Relaxed surfaces of HoPdAl (P-62m)

Miller indices refer to the conventional cell with roughly a = 7.2 Å, c = 3.9 Å. A slab's termination, or an adsorbate's site, needn't be the most stable one. Unless it was free, the lattice is the bulk crystal's, which may come from another functional.

A (20-21) slab (30 Al, 30 Ho and 30 Pd atoms), relaxed in r2SCAN with the first 28 atoms held:
90
Lattice="10.7923 0 0 -4.5706 13.2823 0 0 0 27.5499" pbc="T T F"
Ho 8.123 1.25 11.743
Pd -0.73 3.463 11.74
Ho 5.838 7.891 11.743
Pd -3.015 10.104 11.74
Al 5.203 0.045 12.554
Al 2.918 6.686 12.554
Ho -0.125 5.839 13.365
Pd 7.777 6.39 13.368
Ho -2.411 12.48 13.365
Pd 5.492 13.031 13.368
Al 3.592 2.109 13.702
Al 1.307 8.75 13.702
Pd 6.222 2.141 13.775
Al 8.314 3.734 13.848
Ho 5.271 4.904 13.775
Pd 3.936 8.782 13.775
Al 6.029 10.375 13.848
Ho 2.985 11.545 13.775
Ho 0.442 2.321 14.185
Pd 2.381 4.533 14.182
Ho -1.843 8.962 14.185
Pd 0.096 11.174 14.182
Al 8.314 1.116 14.996
Al 6.029 7.757 14.996
Ho 5.271 0.269 15.807
Pd 2.381 0.819 15.81
Ho 2.985 6.91 15.807
Pd 0.096 7.46 15.81
Al 7.383 4.617 7.955
Ho 4.514 3.683 8.619
Pd 1.642 4.134 8.664
Al 5.875 6.64 8.741
Ho 2.33 10.298 8.657
Pd -0.597 10.796 8.663
Al 8.172 0.038 8.897
Ho -0.875 2.793 8.945
Ho -3.122 9.374 8.948
Al 2.089 1.566 8.961
Pd 8.511 6.613 8.955
Al -0.181 8.229 8.971
Pd 10.71 0.049 9.081
Pd 7.021 2.403 9.18
Ho 5.067 0.208 9.366
Ho 2.755 6.845 9.377
Pd 4.727 8.889 9.354
Al -0.139 5.633 10.013
Al -2.422 12.271 9.986
Pd 4.689 5.335 10.896
Ho 5.28 11.357 10.915
Pd 2.401 11.958 10.895
Ho 7.595 4.737 11.015
Al 0.503 1.054 11.309
Pd 3.13 1.057 11.334
Ho 2.194 3.847 11.339
Al -1.781 7.695 11.288
Pd 0.839 7.695 11.341
Ho -0.099 10.491 11.337
Al 5.243 2.66 11.407
Al 2.942 9.304 11.431
Al 6.669 3.153 16.139
Al 4.402 9.806 16.123
Pd 9.315 3.198 16.22
Ho 8.346 5.972 16.206
Pd 7.057 9.826 16.203
Al -1.681 11.449 16.243
Ho 6.063 12.606 16.213
Al 0.606 4.799 16.264
Ho 3.54 3.337 16.536
Pd 5.467 5.601 16.649
Ho 1.292 9.989 16.639
Pd 3.186 12.233 16.662
Al 0.56 2.155 17.541
Al -1.689 8.816 17.563
Ho 8.309 1.332 18.181
Ho 6.071 7.983 18.176
Pd 3.257 8.376 18.196
Pd 5.429 1.852 18.368
Pd -0.616 11.017 18.477
Ho 2.873 0.379 18.606
Al -0.953 4.247 18.583
Pd 1.68 4.25 18.593
Ho 0.662 6.958 18.605
Al -3.278 10.868 18.583
Al 1.385 12.568 18.655
Al 3.745 5.897 18.81
Ho 6.635 4.41 18.919
Pd -2.172 6.557 18.887
Ho 4.246 10.963 18.904
Pd 6.25 13.132 18.881
Al 3.797 3.375 19.595
